Relaxed structures: Pnma Co2Si(101) on Pna21 BiInO3(100)

3 cells of Co2Si(101) on 2 of BiInO3(100), with [10-1] along [001]; the film is strained by +2.4% and −1.8% in the plane and +0.0% along its normal. The learned potential PET-MAD placed the film on the substrate, for up to three pairs of terminations. DFT then relaxed up to 6 Å on each side of the interface, with the rest of the substrate held and the rest of the film rigid, and the same atoms of each slab alone.

The interface (28 Bi, 72 Co, 28 In, 84 O and 36 Si atoms), relaxed in r2SCAN+rVV10:
248
Lattice="0 8.3225 0 -11.2366 0 0 0 0 46.08" pbc="T T F"
O -7.299 1.858 7.139
O -1.681 1.858 7.139
O -7.404 5.842 7.069
O -1.785 5.842 7.069
Bi -8.197 0.002 7.6
Bi -2.579 0.002 7.6
O -10.504 3.949 7.767
O -4.886 3.949 7.767
In -5.674 5.933 8.191
In -0.056 5.933 8.191
In -11.212 2.031 8.262
In -5.594 2.031 8.262
Bi -8.383 4.308 8.258
Bi -2.765 4.308 8.258
O -6.259 8.033 8.454
O -0.64 8.033 8.454
O -9.364 6.187 9.033
O -3.746 6.187 9.033
O -9.441 1.15 9.155
O -3.823 1.15 9.155
O -6.72 5.354 9.954
O -1.101 5.354 9.954
O -6.467 1.953 10.215
O -0.849 1.953 10.215
O -9.111 3.852 10.754
O -3.492 3.852 10.754
Bi -5.655 8.252 10.765
Bi -0.037 8.252 10.765
In -8.456 1.85 11.03
In -2.838 1.85 11.03
In -8.458 5.98 11.07
In -2.839 5.98 11.07
O -7.795 8.021 11.349
O -2.177 8.021 11.349
Bi -5.622 4.11 11.48
Bi -0.004 4.11 11.48
O -10.337 6.107 12.073
O -4.718 6.107 12.073
O -10.143 1.204 12.308
O -4.524 1.204 12.308
O -7.333 5.366 12.836
O -1.715 5.366 12.836
O -7.53 1.941 13.084
O -1.912 1.941 13.084
Bi -8.42 8.309 13.714
Bi -2.802 8.309 13.714
O -10.594 3.872 13.787
O -4.975 3.872 13.787
In -11.235 1.855 14.066
In -5.616 1.855 14.066
In -5.62 6.017 14.064
In -0.002 6.017 14.064
O -6.261 8.034 14.343
O -0.643 8.034 14.343
Bi -8.435 4.148 14.415
Bi -2.816 4.148 14.415
O -9.325 6.102 15.046
O -3.706 6.102 15.046
O -9.521 1.204 15.294
O -3.903 1.204 15.294
O -6.712 5.366 15.822
O -1.094 5.366 15.822
O -6.516 1.941 16.07
O -0.897 1.941 16.07
Bi -5.625 8.309 16.7
Bi -0.007 8.309 16.7
O -9.07 3.872 16.773
O -3.452 3.872 16.773
In -8.425 6.017 17.05
In -2.807 6.017 17.05
In -8.429 1.855 17.052
In -2.811 1.855 17.052
O -7.784 8.034 17.329
O -2.166 8.034 17.329
Bi -11.229 4.148 17.401
Bi -5.611 4.148 17.401
O -10.339 6.102 18.031
O -4.721 6.102 18.031
O -10.143 1.204 18.28
O -4.524 1.204 18.28
O -7.333 5.366 18.808
O -1.715 5.366 18.808
O -7.53 1.941 19.056
O -1.912 1.941 19.056
Bi -8.42 8.309 19.686
Bi -2.802 8.309 19.686
O -10.594 3.872 19.759
O -4.975 3.872 19.759
In -11.235 1.855 20.037
In -5.616 1.855 20.037
In -5.62 6.017 20.036
In -0.002 6.017 20.036
O -6.261 8.034 20.314
O -0.643 8.034 20.314
Bi -8.435 4.148 20.387
Bi -2.816 4.148 20.387
O -9.325 6.102 21.017
O -3.706 6.102 21.017
O -9.521 1.204 21.265
O -3.903 1.204 21.265
O -6.712 5.366 21.794
O -1.094 5.366 21.794
O -0.842 1.912 22.045
O -6.518 1.92 22.069
O -9.092 3.87 22.697
Bi -11.201 8.282 22.715
O -3.338 3.882 22.754
Bi -5.621 0.063 22.888
In -8.462 1.896 22.949
In -2.747 1.872 22.931
In -8.421 5.993 22.987
In -2.781 6.024 23.024
Bi -0.009 4.098 23.331
O -7.905 8.063 23.314
Bi -5.571 4.147 23.388
O -2.117 8.044 23.394
O -10.308 6.09 23.996
O -4.654 6.065 24.041
O -4.337 1.346 24.26
O -10.17 1.157 24.353
O -7.289 5.283 24.64
O -1.62 5.32 24.734
O -7.536 2.076 24.929
O -1.745 1.983 25.049
Bi -8.316 0.096 25.488
O -6.102 8.156 25.54
Bi -2.905 0.177 25.588
O -10.519 3.766 25.572
O -5.098 3.836 25.668
In -11.158 5.806 25.95
In -5.791 6.017 26.021
Bi -2.906 3.912 26.066
Bi -8.338 3.84 26.219
In -11.206 1.802 26.282
In -5.746 1.865 26.467
O -0.675 7.74 26.503
O -9.134 6.202 26.93
O -3.731 6.384 26.932
O -3.549 1.738 27.19
O -9.184 1.845 27.224
Si -8.36 7.021 28.218
Si -0.77 7.444 28.197
Si -4.459 7.118 28.284
Co -2.629 5.469 28.444
Co -10.313 5.519 28.472
Co -2.725 2.818 28.647
Co -6.427 5.582 28.59
Co -8.335 0.966 28.672
Co -4.476 1.004 28.713
Co -10.145 2.791 28.679
Co -6.463 2.91 28.77
Co -0.786 1.248 28.88
Si -0.812 4.07 28.869
Si -4.594 4.172 28.947
Si -8.303 4.209 29.097
Co -6.423 7.745 29.296
Co -10.172 7.737 29.468
Co -2.622 7.729 29.464
Co -0.807 6.087 30.147
Co -8.315 6.106 30.248
Co -4.526 6.06 30.235
Si -6.417 1.398 30.381
Si -2.691 1.428 30.441
Si -10.148 1.419 30.465
Co -10.184 4.406 30.642
Co -2.661 4.394 30.614
Co -8.274 2.641 30.705
Co -4.573 2.663 30.683
Co -0.797 2.702 30.747
Co -6.426 4.423 30.687
Co -8.26 0.113 30.97
Co -4.573 0.104 30.966
Co -0.798 0.134 31.003
Si -6.415 6.717 31.322
Si -10.188 6.644 31.388
Si -2.665 6.634 31.385
Si -8.303 4.465 32.061
Si -4.537 4.457 32.06
Si -0.811 4.516 32.061
Co -10.157 2.75 32.416
Co -6.418 2.741 32.414
Co -2.683 2.748 32.403
Co -10.153 0.184 32.715
Co -6.416 0.178 32.729
Co -2.684 0.185 32.706
Co -8.288 6.727 32.723
Co -4.552 6.723 32.719
Co -0.809 6.735 32.716
Si -8.287 1.473 32.886
Si -4.551 1.475 32.879
Si -0.802 1.478 32.905
Co -10.168 5.086 33.228
Co -6.421 5.087 33.227
Co -2.679 5.083 33.23
Co -8.294 3.422 34.101
Co -4.548 3.422 34.101
Co -0.803 3.422 34.101
Si -10.166 7.024 34.468
Si -6.42 7.024 34.468
Si -2.674 7.024 34.468
Co -10.167 1.767 34.639
Co -6.422 1.767 34.639
Co -2.676 1.767 34.639
Co -8.293 8.309 34.614
Co -4.548 8.309 34.614
Co -0.802 8.309 34.614
Co -8.294 5.747 34.919
Co -4.548 5.747 34.919
Co -0.803 5.747 34.919
Si -10.166 4.013 35.24
Si -6.42 4.013 35.24
Si -2.675 4.013 35.24
Si -8.293 1.796 35.994
Si -4.548 1.796 35.994
Si -0.802 1.796 35.994
Co -10.165 0.066 36.377
Co -6.42 0.066 36.377
Co -2.674 0.066 36.377
Co -8.293 4.064 36.639
Co -4.547 4.064 36.639
Co -0.802 4.064 36.639
Co -10.167 5.795 36.652
Co -6.421 5.795 36.652
Co -2.676 5.795 36.652
Si -8.293 7.116 36.814
Si -4.547 7.116 36.814
Si -0.802 7.116 36.814
Co -10.166 2.474 37.122
Co -6.42 2.474 37.122
Co -2.675 2.474 37.122
Co -8.295 0.735 38.003
Co -4.549 0.735 38.003
Co -0.804 0.735 38.003
Si -10.166 4.384 38.515
Si -6.42 4.384 38.515
Si -2.674 4.384 38.515
Co -8.292 5.628 38.466
Co -4.547 5.628 38.466
Co -0.801 5.628 38.466
Co -10.165 7.358 38.484
Co -6.42 7.358 38.484
Co -2.674 7.358 38.484
Co -8.294 3.007 38.761
Co -4.549 3.007 38.761
Co -0.803 3.007 38.761
Si -10.167 1.32 39.048
Si -6.421 1.32 39.048
Si -2.676 1.32 39.048

The strained slab of Pnma Co2Si(101) alone (72 Co and 36 Si atoms), relaxed in r2SCAN+rVV10:
108
Lattice="0 8.3225 0 -11.2366 0 0 0 0 24" pbc="T T F"
Si -8.296 7.165 6.609
Si -4.551 7.167 6.61
Si -0.805 7.168 6.611
Co -10.169 5.445 6.899
Co -6.424 5.445 6.899
Co -2.678 5.445 6.899
Si -8.297 4.071 7.08
Si -4.551 4.071 7.08
Si -0.805 4.07 7.08
Co -8.296 1.142 7.162
Co -4.552 1.143 7.162
Co -0.805 1.144 7.162
Co -10.169 2.813 7.19
Co -6.423 2.813 7.19
Co -2.678 2.812 7.19
Co -10.168 7.723 7.649
Co -6.424 7.722 7.65
Co -2.679 7.723 7.649
Co -8.296 5.999 8.55
Co -4.551 5.999 8.549
Co -0.805 5.999 8.549
Si -10.169 1.351 8.836
Si -6.424 1.351 8.836
Si -2.678 1.351 8.837
Co -8.296 2.671 9.026
Co -4.551 2.671 9.026
Co -0.805 2.671 9.027
Co -10.169 4.407 9.015
Co -6.424 4.407 9.015
Co -2.678 4.407 9.015
Co -8.296 0.067 9.282
Co -4.551 0.067 9.282
Co -0.805 0.067 9.282
Si -10.169 6.683 9.657
Si -6.424 6.683 9.657
Si -2.678 6.683 9.657
Si -8.296 4.46 10.411
Si -4.551 4.46 10.411
Si -0.805 4.46 10.411
Co -10.169 2.743 10.744
Co -6.424 2.743 10.744
Co -2.678 2.743 10.744
Co -10.169 0.169 11.048
Co -6.424 0.169 11.048
Co -2.678 0.169 11.048
Co -8.296 6.712 11.038
Co -4.551 6.712 11.038
Co -0.805 6.712 11.038
Si -8.296 1.456 11.206
Si -4.551 1.456 11.206
Si -0.805 1.456 11.206
Co -10.169 5.079 11.566
Co -6.424 5.079 11.566
Co -2.678 5.079 11.566
Co -8.297 3.403 12.43
Co -4.551 3.403 12.43
Co -0.806 3.403 12.43
Si -10.168 7.005 12.798
Si -6.423 7.005 12.798
Si -2.677 7.005 12.798
Co -8.296 8.29 12.944
Co -4.551 8.29 12.944
Co -0.805 8.29 12.944
Co -10.17 1.748 12.969
Co -6.425 1.748 12.969
Co -2.679 1.748 12.969
Co -8.297 5.728 13.248
Co -4.551 5.728 13.248
Co -0.806 5.728 13.248
Si -10.169 3.994 13.57
Si -6.423 3.994 13.57
Si -2.678 3.994 13.57
Si -8.296 1.777 14.323
Si -4.551 1.777 14.323
Si -0.805 1.777 14.323
Co -10.168 0.047 14.707
Co -6.423 0.047 14.707
Co -2.677 0.047 14.707
Co -8.296 4.045 14.969
Co -4.55 4.045 14.969
Co -0.804 4.045 14.969
Co -10.17 5.776 14.981
Co -6.424 5.776 14.981
Co -2.679 5.776 14.981
Si -8.296 7.098 15.144
Si -4.55 7.098 15.144
Si -0.804 7.098 15.144
Co -10.169 2.455 15.452
Co -6.423 2.455 15.452
Co -2.678 2.455 15.452
Co -8.297 0.716 16.332
Co -4.552 0.716 16.332
Co -0.806 0.716 16.332
Si -10.168 4.365 16.844
Si -6.423 4.365 16.844
Si -2.677 4.365 16.844
Co -8.295 5.609 16.795
Co -4.55 5.609 16.795
Co -0.804 5.609 16.795
Co -10.168 7.339 16.813
Co -6.423 7.339 16.813
Co -2.677 7.339 16.813
Co -8.297 2.989 17.09
Co -4.552 2.989 17.09
Co -0.806 2.989 17.09
Si -10.17 1.301 17.377
Si -6.424 1.301 17.377
Si -2.679 1.301 17.377

The interface (28 Bi, 72 Co, 28 In, 84 O and 36 Si atoms), relaxed in r2SCAN+rVV10:
248
Lattice="0 8.3225 0 -11.2366 0 0 0 0 44.8" pbc="T T F"
O -7.299 1.858 6.628
O -1.681 1.858 6.628
O -7.404 5.842 6.557
O -1.785 5.842 6.557
Bi -8.197 0.002 7.089
Bi -2.579 0.002 7.089
O -10.504 3.949 7.255
O -4.886 3.949 7.255
Bi -8.383 4.308 7.747
Bi -2.765 4.308 7.747
In -5.674 5.933 7.679
In -0.056 5.933 7.679
In -11.212 2.031 7.75
In -5.594 2.031 7.75
O -6.259 8.033 7.942
O -0.64 8.033 7.942
O -9.364 6.187 8.521
O -3.746 6.187 8.521
O -9.441 1.15 8.643
O -3.823 1.15 8.643
O -6.72 5.354 9.443
O -1.101 5.354 9.443
O -6.467 1.953 9.703
O -0.849 1.953 9.703
O -9.111 3.852 10.243
O -3.492 3.852 10.243
Bi -5.655 8.252 10.253
Bi -0.037 8.252 10.253
In -8.456 1.85 10.518
In -2.838 1.85 10.518
In -8.458 5.98 10.559
In -2.839 5.98 10.559
O -7.795 8.021 10.837
O -2.177 8.021 10.837
Bi -5.622 4.11 10.968
Bi -0.004 4.11 10.968
O -10.337 6.107 11.562
O -4.718 6.107 11.562
O -10.143 1.204 11.796
O -4.524 1.204 11.796
O -7.333 5.366 12.325
O -1.715 5.366 12.325
O -7.53 1.941 12.573
O -1.912 1.941 12.573
Bi -8.42 8.309 13.203
Bi -2.802 8.309 13.203
O -10.594 3.872 13.275
O -4.975 3.872 13.275
In -11.235 1.855 13.554
In -5.616 1.855 13.554
In -5.62 6.017 13.553
In -0.002 6.017 13.553
O -6.261 8.034 13.831
O -0.643 8.034 13.831
Bi -8.435 4.148 13.904
Bi -2.816 4.148 13.904
O -9.325 6.102 14.534
O -3.706 6.102 14.534
O -9.521 1.204 14.782
O -3.903 1.204 14.782
O -6.712 5.366 15.31
O -1.094 5.366 15.31
O -6.516 1.941 15.559
O -0.897 1.941 15.559
Bi -5.625 8.309 16.189
Bi -0.007 8.309 16.189
O -9.07 3.872 16.261
O -3.452 3.872 16.261
In -8.429 1.855 16.54
In -2.811 1.855 16.54
In -8.425 6.017 16.538
In -2.807 6.017 16.538
O -7.784 8.034 16.817
O -2.166 8.034 16.817
Bi -11.229 4.148 16.89
Bi -5.611 4.148 16.89
O -10.339 6.102 17.52
O -4.721 6.102 17.52
O -10.143 1.204 17.768
O -4.524 1.204 17.768
O -7.333 5.366 18.296
O -1.715 5.366 18.296
O -7.53 1.941 18.544
O -1.912 1.941 18.544
O -10.594 3.872 19.247
O -4.975 3.872 19.247
Bi -8.42 8.309 19.174
Bi -2.802 8.309 19.174
In -11.235 1.855 19.526
In -5.616 1.855 19.526
In -5.62 6.017 19.524
In -0.002 6.017 19.524
O -6.261 8.034 19.803
O -0.643 8.034 19.803
Bi -8.435 4.148 19.875
Bi -2.816 4.148 19.875
O -9.325 6.102 20.506
O -3.706 6.102 20.506
O -9.521 1.204 20.754
O -3.903 1.204 20.754
O -6.712 5.366 21.282
O -1.094 5.366 21.282
O -6.489 1.911 21.513
O -0.914 1.907 21.557
O -9.004 3.885 22.248
O -3.434 3.876 22.215
Bi -5.574 8.311 22.165
Bi -0.03 0.036 22.302
In -8.391 1.871 22.444
In -2.838 1.88 22.493
In -8.408 6.007 22.476
In -2.799 6.009 22.488
Bi -5.579 4.148 22.835
O -7.766 8.018 22.816
O -2.283 8.061 22.8
Bi -11.195 4.173 22.913
O -4.69 6.094 23.497
O -10.229 6.027 23.6
O -10.057 1.338 23.699
O -4.55 1.214 23.77
O -7.235 5.404 24.224
O -1.665 5.382 24.211
O -7.451 1.905 24.438
O -1.903 2.01 24.515
O -0.521 8.071 24.999
Bi -8.361 8.258 25.025
Bi -2.69 0.016 25.057
O -4.9 3.818 25.077
O -10.75 3.813 25.232
In -11.157 1.74 25.538
In -5.587 5.889 25.516
In -5.672 1.824 25.565
Bi -8.452 4.062 25.578
In -0.09 6.038 25.606
Bi -2.744 3.995 25.71
O -6.28 7.955 25.808
O -3.598 6.047 26.373
O -9.006 6.15 26.381
O -9.075 1.543 26.669
O -3.76 1.708 26.719
Co -10.068 7.004 27.718
Co -2.747 7.072 27.708
Co -6.372 7.33 27.652
Si -8.274 2.361 27.979
Si -4.53 2.529 28.034
Co -6.464 3.701 27.966
Co -8.263 5.522 28.024
Co -4.472 5.472 28.021
Si -0.806 2.614 28.101
Co -0.783 5.481 28.132
Co -10.319 1.189 28.196
Co -10.11 3.768 28.244
Co -2.574 1.2 28.283
Co -6.385 1.229 28.444
Co -2.655 3.796 28.386
Si -0.795 7.841 28.558
Si -8.254 7.821 28.794
Si -4.531 7.827 28.796
Si -6.385 5.555 29.344
Si -10.13 5.595 29.511
Si -2.646 5.68 29.535
Co -8.229 3.891 29.823
Co -4.601 3.903 29.858
Co -0.751 3.931 29.941
Co -8.29 1.323 30.11
Co -4.518 1.332 30.124
Co -0.771 1.287 30.096
Co -6.396 7.837 30.122
Co -10.166 7.859 30.08
Co -2.628 7.884 30.102
Si -10.141 2.599 30.256
Si -6.409 2.608 30.335
Si -2.646 2.58 30.324
Co -8.249 6.2 30.633
Co -4.547 6.212 30.644
Co -0.764 6.238 30.685
Co -10.129 4.535 31.534
Co -2.661 4.543 31.51
Co -6.403 4.571 31.492
Si -8.275 8.147 31.847
Si -4.525 8.15 31.857
Si -0.774 8.169 31.876
Co -10.138 1.126 32.008
Co -6.4 1.105 32.046
Co -2.655 1.113 32.037
Co -8.261 2.9 32.036
Co -4.532 2.905 32.045
Co -0.781 2.887 32.057
Co -10.138 6.884 32.328
Co -6.401 6.881 32.347
Co -2.652 6.883 32.329
Si -8.265 5.17 32.673
Si -4.529 5.17 32.671
Si -0.781 5.153 32.67
Si -10.143 2.924 33.434
Si -6.398 2.924 33.434
Si -2.652 2.924 33.434
Co -8.27 1.193 33.776
Co -4.524 1.193 33.776
Co -0.779 1.193 33.776
Co -10.143 5.181 34.045
Co -6.398 5.181 34.045
Co -2.652 5.181 34.045
Co -8.271 6.952 34.111
Co -4.525 6.952 34.111
Co -0.78 6.952 34.111
Si -10.143 8.237 34.233
Si -6.397 8.237 34.233
Si -2.652 8.237 34.233
Co -8.27 3.553 34.548
Co -4.525 3.553 34.548
Co -0.779 3.553 34.548
Co -10.143 1.834 35.429
Co -6.398 1.834 35.429
Co -2.652 1.834 35.429
Si -8.27 5.455 35.84
Si -4.524 5.455 35.84
Si -0.779 5.455 35.84
Co -8.27 0.219 36.021
Co -4.525 0.219 36.021
Co -0.779 0.219 36.021
Co -10.144 6.759 35.968
Co -6.398 6.759 35.968
Co -2.653 6.759 35.968
Co -10.143 4.159 36.233
Co -6.397 4.159 36.233
Co -2.651 4.159 36.233
Si -8.27 2.531 36.529
Si -4.524 2.531 36.529
Si -0.779 2.531 36.529
Si -10.142 0.007 37.622
Si -6.397 0.007 37.622
Si -2.651 0.007 37.622
Co -8.27 6.849 37.743
Co -4.525 6.849 37.743
Co -0.779 6.849 37.743
Co -10.142 2.428 37.892
Co -6.397 2.428 37.892
Co -2.651 2.428 37.892
Co -8.27 4.277 37.956
Co -4.524 4.277 37.956
Co -0.779 4.277 37.956
Si -10.142 5.538 38.107
Si -6.397 5.538 38.107
Si -2.651 5.538 38.107
Co -8.27 1.114 38.269
Co -4.525 1.114 38.269
Co -0.779 1.114 38.269

The strained slab of Pnma Co2Si(101) alone (72 Co and 36 Si atoms), relaxed in r2SCAN+rVV10:
108
Lattice="0 8.3225 0 -11.2366 0 0 0 0 24" pbc="T T F"
Co -10.155 6.917 6.768
Co -6.41 6.918 6.768
Co -2.664 6.918 6.768
Si -8.283 2.497 6.853
Si -4.537 2.497 6.853
Si -0.792 2.497 6.853
Co -10.155 3.767 7.113
Co -6.41 3.767 7.113
Co -2.664 3.767 7.113
Co -8.283 5.638 7.147
Co -4.537 5.638 7.147
Co -0.792 5.638 7.147
Co -10.155 1.222 7.305
Co -6.41 1.222 7.305
Co -2.664 1.222 7.305
Si -8.283 8.089 7.358
Si -4.537 8.09 7.358
Si -0.791 8.089 7.359
Si -10.155 5.53 8.519
Si -6.41 5.53 8.519
Si -2.664 5.53 8.519
Co -8.283 3.904 8.792
Co -4.537 3.904 8.792
Co -0.792 3.904 8.792
Co -10.155 7.854 9.029
Co -6.41 7.854 9.029
Co -2.664 7.854 9.029
Co -8.283 1.286 9.082
Co -4.537 1.286 9.082
Co -0.792 1.286 9.082
Si -10.155 2.59 9.202
Si -6.41 2.59 9.202
Si -2.664 2.59 9.202
Co -8.283 6.217 9.624
Co -4.537 6.217 9.624
Co -0.792 6.217 9.624
Co -10.156 4.495 10.495
Co -6.41 4.495 10.495
Co -2.664 4.495 10.495
Si -8.283 8.144 10.802
Si -4.537 8.144 10.802
Si -0.792 8.144 10.803
Co -10.155 1.107 10.957
Co -6.41 1.107 10.957
Co -2.664 1.107 10.957
Co -8.283 2.871 10.984
Co -4.537 2.871 10.984
Co -0.792 2.871 10.984
Co -10.156 6.866 11.278
Co -6.41 6.866 11.278
Co -2.665 6.866 11.278
Si -8.283 5.149 11.616
Si -4.537 5.148 11.616
Si -0.792 5.149 11.616
Si -10.156 2.904 12.377
Si -6.41 2.904 12.377
Si -2.665 2.904 12.377
Co -8.282 1.174 12.72
Co -4.537 1.174 12.72
Co -0.791 1.174 12.72
Co -10.156 5.162 12.989
Co -6.41 5.162 12.989
Co -2.665 5.162 12.989
Co -8.283 6.932 13.055
Co -4.538 6.932 13.055
Co -0.792 6.932 13.055
Si -10.155 8.217 13.176
Si -6.41 8.217 13.176
Si -2.664 8.217 13.176
Co -8.283 3.533 13.492
Co -4.537 3.533 13.492
Co -0.792 3.533 13.492
Co -10.156 1.815 14.372
Co -6.41 1.815 14.372
Co -2.665 1.815 14.372
Si -8.282 5.436 14.784
Si -4.537 5.436 14.784
Si -0.791 5.436 14.784
Co -10.156 6.739 14.912
Co -6.411 6.739 14.912
Co -2.665 6.739 14.912
Co -8.283 0.2 14.964
Co -4.537 0.2 14.964
Co -0.792 0.2 14.964
Co -10.155 4.139 15.176
Co -6.41 4.139 15.176
Co -2.664 4.139 15.176
Si -8.282 2.512 15.473
Si -4.537 2.512 15.473
Si -0.791 2.512 15.473
Si -10.155 8.31 16.565
Si -6.409 8.31 16.565
Si -2.664 8.31 16.565
Co -8.283 6.829 16.687
Co -4.537 6.829 16.687
Co -0.792 6.829 16.687
Co -10.155 2.408 16.836
Co -6.409 2.408 16.836
Co -2.664 2.408 16.836
Co -8.282 4.257 16.899
Co -4.537 4.257 16.899
Co -0.791 4.257 16.899
Si -10.155 5.519 17.051
Si -6.409 5.519 17.051
Si -2.664 5.519 17.051
Co -8.283 1.094 17.213
Co -4.537 1.094 17.213
Co -0.792 1.094 17.213

The interface (28 Bi, 72 Co, 28 In, 84 O and 36 Si atoms), relaxed in r2SCAN+rVV10:
248
Lattice="0 8.3225 0 -11.2366 0 0 0 0 46.08" pbc="T T F"
O -7.404 5.842 6.814
O -1.785 5.842 6.814
O -7.299 1.858 6.884
O -1.681 1.858 6.884
Bi -8.197 0.002 7.345
Bi -2.579 0.002 7.345
O -10.504 3.949 7.512
O -4.886 3.949 7.512
In -5.674 5.933 7.936
In -0.056 5.933 7.936
In -11.212 2.031 8.007
In -5.594 2.031 8.007
Bi -8.383 4.308 8.003
Bi -2.765 4.308 8.003
O -6.259 8.033 8.198
O -0.64 8.033 8.198
O -9.364 6.187 8.778
O -3.746 6.187 8.778
O -9.441 1.15 8.9
O -3.823 1.15 8.9
O -6.72 5.354 9.699
O -1.101 5.354 9.699
O -6.467 1.953 9.96
O -0.849 1.953 9.96
O -9.111 3.852 10.499
O -3.492 3.852 10.499
Bi -5.655 8.252 10.51
Bi -0.037 8.252 10.51
In -8.456 1.85 10.775
In -2.838 1.85 10.775
In -8.458 5.98 10.815
In -2.839 5.98 10.815
O -7.795 8.021 11.094
O -2.177 8.021 11.094
Bi -5.622 4.11 11.225
Bi -0.004 4.11 11.225
O -10.337 6.107 11.818
O -4.718 6.107 11.818
O -10.143 1.204 12.053
O -4.524 1.204 12.053
O -7.333 5.366 12.581
O -1.715 5.366 12.581
O -7.53 1.941 12.829
O -1.912 1.941 12.829
O -10.594 3.872 13.532
O -4.975 3.872 13.532
Bi -8.42 8.309 13.459
Bi -2.802 8.309 13.459
In -11.235 1.855 13.811
In -5.616 1.855 13.811
In -5.62 6.017 13.809
In -0.002 6.017 13.809
O -6.261 8.034 14.088
O -0.643 8.034 14.088
Bi -8.435 4.148 14.16
Bi -2.816 4.148 14.16
O -9.325 6.102 14.79
O -3.706 6.102 14.79
O -9.521 1.204 15.039
O -3.903 1.204 15.039
O -6.712 5.366 15.567
O -1.094 5.366 15.567
O -6.516 1.941 15.815
O -0.897 1.941 15.815
Bi -5.625 8.309 16.445
Bi -0.007 8.309 16.445
O -9.07 3.872 16.518
O -3.452 3.872 16.518
In -8.429 1.855 16.797
In -2.811 1.855 16.797
In -8.425 6.017 16.795
In -2.807 6.017 16.795
Bi -11.229 4.148 17.146
Bi -5.611 4.148 17.146
O -7.784 8.034 17.074
O -2.166 8.034 17.074
O -10.339 6.102 17.776
O -4.721 6.102 17.776
O -10.143 1.204 18.024
O -4.524 1.204 18.024
O -7.333 5.366 18.553
O -1.715 5.366 18.553
O -7.53 1.941 18.801
O -1.912 1.941 18.801
Bi -8.42 8.309 19.431
Bi -2.802 8.309 19.431
O -10.594 3.872 19.504
O -4.975 3.872 19.504
In -11.235 1.855 19.782
In -5.616 1.855 19.782
In -5.62 6.017 19.781
In -0.002 6.017 19.781
Bi -8.435 4.148 20.132
Bi -2.816 4.148 20.132
O -6.261 8.034 20.059
O -0.643 8.034 20.059
O -9.325 6.102 20.762
O -3.706 6.102 20.762
O -9.521 1.204 21.01
O -3.903 1.204 21.01
O -6.712 5.366 21.538
O -1.094 5.366 21.538
O -6.484 1.881 21.796
O -0.902 1.914 21.764
Bi -0.015 0.003 22.426
Bi -5.612 8.278 22.365
O -8.97 3.869 22.474
O -3.471 3.86 22.467
In -8.42 1.865 22.726
In -2.806 1.885 22.731
In -2.808 5.92 22.816
In -8.408 5.992 22.751
O -2.21 7.971 22.938
O -7.772 8.042 23.013
Bi -0.004 4.197 23.104
Bi -5.593 4.169 23.221
O -10.277 6.086 23.791
O -4.668 6.063 23.929
O -4.476 1.13 24.012
O -10.106 1.195 24.033
O -1.57 5.215 24.433
O -7.335 5.454 24.551
O -1.833 1.774 24.653
O -7.508 1.924 24.746
Bi -2.822 8.232 25.145
Bi -8.411 8.262 25.252
O -10.42 3.834 25.447
O -5.262 3.777 25.445
In -5.571 1.762 25.796
In -0.01 1.881 25.836
In -0.055 5.787 25.792
O -0.519 7.904 25.914
Bi -8.289 3.909 25.959
In -5.654 5.868 25.955
O -6.28 8.091 26.095
O -9.277 1.296 26.843
O -3.723 1.101 26.861
Bi -2.617 3.619 26.927
O -9.263 6.045 26.902
O -3.658 6.518 27.068
Si -0.734 7.866 27.628
Si -8.385 6.857 28.142
Co -6.571 8.219 28.087
Co -2.056 6.064 28.226
Co -2.721 0.264 28.309
Co -8.357 1.97 28.31
Co -4.473 1.988 28.328
Co -0.862 1.998 28.332
Si -4.624 6.99 28.341
Co -10.063 0.336 28.357
Co -10.588 6.126 28.475
Co -6.456 5.7 28.578
Si -4.788 4.121 28.927
Si -0.668 4.226 28.853
Si -8.149 4.081 28.985
Si -6.429 1.831 29.508
Si -10.197 2.071 29.713
Si -2.682 1.959 29.765
Co -8.226 0.198 29.97
Co -4.614 0.194 29.989
Co -0.819 0.26 29.983
Co -2.708 4.24 30.136
Co -10.127 4.257 30.25
Co -4.586 5.945 30.341
Co -8.36 5.969 30.27
Si -2.696 7.22 30.311
Co -6.449 4.199 30.43
Co -0.813 5.976 30.358
Si -6.449 7.238 30.447
Si -10.188 7.296 30.453
Co -8.251 2.541 30.809
Co -4.624 2.566 30.787
Co -0.815 2.61 30.844
Co -2.695 0.817 31.693
Co -10.189 0.887 31.668
Co -6.445 0.884 31.663
Si -8.316 4.487 32.046
Si -4.561 4.477 32.067
Si -0.828 4.518 32.052
Co -10.174 5.804 32.196
Co -6.448 5.798 32.226
Co -2.707 5.814 32.151
Co -8.313 7.57 32.197
Co -4.586 7.563 32.208
Co -0.81 7.567 32.194
Co -10.181 3.223 32.488
Co -6.439 3.201 32.542
Co -2.704 3.217 32.46
Si -8.312 1.492 32.842
Si -4.572 1.499 32.828
Si -0.826 1.496 32.84
Si -10.188 7.593 33.596
Si -6.442 7.593 33.596
Si -2.696 7.593 33.596
Co -8.315 5.882 33.928
Co -4.569 5.882 33.928
Co -0.824 5.882 33.928
Co -10.188 1.518 34.218
Co -6.442 1.518 34.218
Co -2.697 1.518 34.218
Co -8.315 3.301 34.25
Co -4.569 3.301 34.25
Co -0.824 3.301 34.25
Si -10.187 4.601 34.389
Si -6.442 4.601 34.389
Si -2.696 4.601 34.389
Co -8.314 8.204 34.762
Co -4.569 8.204 34.762
Co -0.823 8.204 34.762
Co -10.188 6.55 35.6
Co -6.442 6.55 35.6
Co -2.697 6.55 35.6
Si -8.315 1.814 36.004
Si -4.569 1.814 36.004
Si -0.824 1.814 36.004
Co -10.188 3.096 36.123
Co -6.442 3.096 36.123
Co -2.697 3.096 36.123
Co -8.315 4.874 36.117
Co -4.57 4.874 36.117
Co -0.825 4.874 36.117
Co -10.188 0.538 36.445
Co -6.442 0.538 36.445
Co -2.697 0.538 36.445
Si -8.314 7.154 36.795
Si -4.569 7.154 36.795
Si -0.823 7.154 36.795
Si -10.186 4.994 37.405
Si -6.441 4.994 37.405
Si -2.695 4.994 37.405
Co -8.315 3.242 37.913
Co -4.57 3.242 37.913
Co -0.824 3.242 37.913
Co -8.315 0.658 38.116
Co -4.569 0.658 38.116
Co -0.824 0.658 38.116
Co -10.187 7.177 38.145
Co -6.441 7.177 38.145
Co -2.696 7.177 38.145
Si -10.187 1.931 38.345
Si -6.442 1.931 38.345
Si -2.696 1.931 38.345
Co -8.313 5.59 38.543
Co -4.568 5.59 38.543
Co -0.823 5.59 38.543
Co -10.187 3.989 39.299
Co -6.441 3.989 39.299
Co -2.696 3.989 39.299
